Relaxed point defects in ThMo6Se8 (R-3)

Each is one defect in a periodic cell, named by the atoms that it adds and removes. Nearby atoms may have rearranged, and its site needn't be the most stable one. Unless it was free, the lattice is the bulk crystal's, which may come from another functional.

One Se vacancy (Mo24Se31Th4), relaxed in r2SCAN+rVV10:
59
Lattice="0 10.9037 3.9794 9.4428 -5.4518 3.9794 9.4428 5.4518 -3.9794" pbc="T T T"
Th 9.443 5.452 -3.938
Se 7.791 2.445 -1.025
Se 12.872 5.525 -1.025
Se 7.665 8.385 -1.025
Mo 14.801 1.347 -0.888
Mo 5.395 1.36 -0.894
Mo 3.209 2.863 -0.888
Mo 12.622 2.863 -0.884
Mo 5.612 3.993 -0.884
Mo 15.01 3.992 -0.894
Mo 10.095 9.499 -0.884
Mo 7.923 11.003 -0.894
Mo 10.318 12.145 -0.888
Mo 8.6 4.268 0.865
Mo 10.889 5.314 0.865
Mo 8.839 6.773 0.865
Se 6.517 -0.279 0.983
Se 16.023 -0.277 1
Se 1.192 2.618 1
Se 10.628 2.677 0.975
Se 6.447 5.813 0.975
Se 15.869 5.784 0.983
Se 11.253 7.865 0.975
Se 5.942 10.851 0.983
Se 11.114 14.014 1
Se 4.733 2.733 1.115
Se 14.152 2.733 1.115
Se 9.443 10.89 1.115
Se 9.448 -0.011 2.861
Se 4.709 8.179 2.861
Se 14.171 8.188 2.861
Se 7.719 -3.076 2.993
Se 12.972 0.061 3
Se 7.633 3.01 3.006
Se 3.009 5.091 3
Se 12.462 5.105 3.006
Se 8.233 8.24 3.006
Se 17.69 8.222 2.993
Se 2.92 11.209 2.993
Se 12.347 11.204 3
Mo 10.084 4.066 3.096
Mo 7.922 5.59 3.096
Mo 10.323 6.7 3.096
Th 4.75 2.713 3.98
Th 14.161 2.756 3.98
Th 9.418 10.886 3.98
Mo 8.569 -1.274 4.862
Mo 10.972 -0.15 4.869
Mo 8.787 1.373 4.865
Mo 3.827 6.929 4.869
Mo 13.303 6.924 4.865
Mo 6.238 8.059 4.865
Mo 15.704 8.058 4.862
Mo 4.055 9.572 4.862
Mo 13.53 9.577 4.869
Se 11.252 2.407 4.958
Se 5.902 5.408 4.958
Se 11.175 8.541 4.958
Se 9.443 5.452 5.128
